Relaxed structures from a DFT study of one Mo atom on free-standing monolayer h-BN with a four-atom hole (one N and its three neighbours)

They can include metastable forms and reference structures, such as a clean host or a free molecule. Learned potentials proposed many of the starting structures, and made any amorphous part.

A slab (B33MoN35, net moment 2 μB), relaxed in r2SCAN+rVV10:
69
Lattice="14.9964 0 0 -7.4982 12.9873 0 0 0 14" pbc="T T F"
N -1.223 2.22 6.612
B 12.5 2.845 6.795
N 12.491 4.303 6.832
N 11.269 2.12 6.913
B 10.007 2.838 6.935
N 9.993 4.288 6.906
B -1.262 5.027 6.918
B 11.237 5.019 6.875
N -1.261 6.47 6.946
N 11.232 6.467 6.902
B -2.513 7.189 6.922
B 9.981 7.19 6.928
N -2.515 8.632 6.934
N 9.973 8.638 6.933
B -3.766 9.353 6.93
N -3.763 10.79 6.936
N 8.721 10.814 6.945
B -5.011 11.523 6.93
N -5.14 12.937 6.919
B 3.625 0.673 6.988
B 6.21 0.684 6.991
B 8.764 0.683 6.994
B 11.349 0.672 6.995
N 6.226 2.127 7.01
N 8.749 2.127 6.978
B -0.011 2.844 7.003
B 7.487 2.841 6.995
N -0.011 4.311 7.005
N 7.487 4.288 6.998
B 6.235 5.008 7.045
B 8.739 5.008 6.953
N 6.238 6.458 7.045
N 8.736 6.458 6.955
B -0.011 7.193 7.002
B 7.487 7.175 6.999
N -0.011 8.636 6.998
N 7.487 8.629 6.998
B -1.264 9.359 6.964
B 1.241 9.358 7.029
B 6.256 9.364 7.036
B 8.718 9.365 6.958
N -1.265 10.801 6.967
N 1.243 10.801 7.02
N 6.252 10.813 7.041
B -2.524 11.52 6.953
B -0.011 11.519 6.993
B 2.5 11.52 7.032
Mo 7.485 12.367 6.991
N -2.564 12.96 6.971
N -0.011 12.961 6.992
N 2.541 12.96 7.012
N 3.706 2.12 7.077
B 4.967 2.839 7.057
N 4.982 4.288 7.09
B 1.24 5.027 7.089
B 3.737 5.019 7.125
N 1.238 6.47 7.06
N 3.741 6.467 7.099
B 2.491 7.189 7.079
B 4.993 7.189 7.071
N 2.492 8.632 7.062
N 5.001 8.638 7.064
B 3.743 9.353 7.063
N 3.74 10.789 7.052
B 4.987 11.522 7.054
N 5.118 12.936 7.061
B 2.475 2.845 7.203
N 2.484 4.304 7.171
N 1.202 2.219 7.388

A slab (B33MoN35, net moment 4 μB), relaxed in r2SCAN+rVV10:
69
Lattice="14.9964 0 0 -7.4982 12.9873 0 0 0 14" pbc="T T F"
N 1.359 2.151 6.702
N 2.535 4.323 6.84
B 0.06 2.752 6.941
B 2.573 2.875 6.859
N 0.037 4.245 6.935
N 5.047 4.362 6.915
B 1.262 5.005 6.886
B 3.781 5.058 6.873
B 6.292 5.088 6.94
N 1.235 6.452 6.918
N 3.755 6.497 6.883
N 6.271 6.535 6.916
B 2.478 7.181 6.909
B 5.004 7.234 6.898
B 7.512 7.277 6.938
N 2.449 8.616 6.94
N 4.979 8.676 6.904
N 7.483 8.739 6.924
B 3.69 9.332 6.932
B 6.228 9.439 6.91
N 6.128 10.879 6.91
N 3.828 2.21 6.981
B 5.066 2.925 6.982
B 7.552 2.907 7.036
N -2.447 4.244 7.039
N 10.037 4.321 7.036
N 7.541 4.355 6.991
B -1.22 4.986 6.985
B 11.294 5.022 7.032
B 8.789 5.075 7.001
N -3.749 6.494 7.017
N -1.256 6.453 6.987
N 8.76 6.534 6.975
B -2.506 7.212 7.017
B -0.018 7.183 6.969
B 9.995 7.271 6.995
N -0.042 8.635 7.003
N -5.047 8.747 6.995
N -2.538 8.673 7.043
B -3.791 9.438 7.048
B -1.287 9.38 7.046
B 1.204 9.353 6.992
B 8.688 9.549 6.957
N 1.188 10.801 7.036
N 3.627 10.754 6.965
N -6.361 11.038 6.976
B 2.428 11.518 7.021
B 4.843 11.454 6.958
Mo 7.016 12.716 7.01
N 4.988 12.857 7.017
N 5.013 0.036 7.148
N 7.505 0.005 7.095
B 6.271 0.747 7.105
B 8.766 0.718 7.074
B 11.286 0.676 7.051
B 3.779 0.793 7.123
N -1.12 1.961 7.06
N 11.309 2.112 7.072
N 6.301 2.191 7.053
N 8.794 2.165 7.064
B 12.613 2.751 7.067
B 10.057 2.869 7.058
N -1.293 10.832 7.087
N -3.804 10.898 7.091
B -0.04 11.545 7.077
B -2.533 11.579 7.121
B -5.085 11.662 7.078
N 2.505 12.962 7.054
N 2.544 0.107 7.298
